Relaxed surfaces of Au2Te2SbAs (Cc)

Miller indices refer to the conventional cell with roughly a = 11.8 Å, b = 4.5 Å, c = 12.2 Å, beta = 105.4°. A slab's termination, or an adsorbate's site, needn't be the most stable one. Unless it was free, the lattice is the bulk crystal's, which may come from another functional.

A (110) slab (6 As, 12 Au, 6 Sb and 12 Te atoms), relaxed in r2SCAN+rVV10 with the first 12 atoms held:
36
Lattice="6.3223 0 0 -2.9924 11.8319 0 0 0 25.5087" pbc="T T F"
Te 2.442 7.786 11.314
Au 2.61 10.508 11.383
Sb -0.479 4.871 11.793
As 5.975 1.149 11.857
Au -0.127 7.461 12.327
Te 3.482 1.755 12.513
Au 3.479 4.433 13.028
Te -0.154 10.103 13.006
As 3.914 6.923 13.339
Sb 3.536 10.582 13.921
Te 0.917 4.08 14.121
Au 0.657 1.366 14.194
Te 3.878 8.044 6.972
Sb 1.027 5.212 7.481
Au -2.126 10.649 7.498
As 1.298 1.289 7.793
Au 1.382 7.765 8.157
Te 5.184 2.03 8.367
Au 5.074 4.693 8.73
Te 1.421 10.412 8.851
As -0.943 7.196 8.987
Te 2.52 4.43 9.75
Sb -1.108 10.955 9.964
Au 2.334 1.73 10.055
Au 0.952 10.128 15.5
Te 0.839 7.435 15.635
As 4.246 0.784 15.731
Sb 4.362 4.625 16.195
Au -1.735 7.235 16.61
Te 1.862 1.473 16.674
Au 1.936 4.154 17.206
Te -1.828 9.858 17.217
As 2.376 6.602 17.636
Au 5.344 1.454 17.892
Sb 1.899 10.62 17.939
Te -0.488 3.976 18.543

A (111) slab (6 As, 12 Au, 6 Sb and 12 Te atoms), relaxed in r2SCAN+rVV10 with the first 15 atoms held:
36
Lattice="6.3223 0 0 -1.4014 12.9268 0 0 0 26.4359" pbc="T T F"
Au 2.61 10.382 10.961
Te 0.917 3.414 11.477
As 3.914 6.356 11.655
As 2.982 12.569 12.208
Te -0.154 9.474 12.366
Te 1.891 0.003 13.024
Sb 4.252 3.185 13.349
Sb 3.536 9.632 13.386
Te 0.852 6.099 13.838
Au 1.888 2.373 14.377
Au 3.987 12.019 14.49
Au 4.604 5.465 14.691
Au 1.019 8.653 14.781
Te 5.649 1.685 15.297
As 2.323 4.628 15.475
Te 0.942 10.452 8.054
Au 2.973 12.01 8.446
As 5.94 1.077 8.456
Te 3.516 1.794 9.179
Sb 5.787 4.927 9.567
Sb -1.095 11.311 9.746
Te 2.416 7.804 9.967
Au 3.46 4.108 10.582
Au 0.81 0.827 10.669
Au -0.112 7.172 10.917
As 1.293 10.941 15.749
Te 4.516 7.795 16.133
Te -1.107 11.255 16.834
Sb 2.766 1.283 17.22
Sb 1.969 8.274 17.222
Te -0.356 4.604 17.894
Au 2.4 10.816 18.013
Au 0.386 0.688 18.222
Au 3.522 3.637 18.225
As 1.213 2.929 19.147
Te 4.269 0.137 19.373
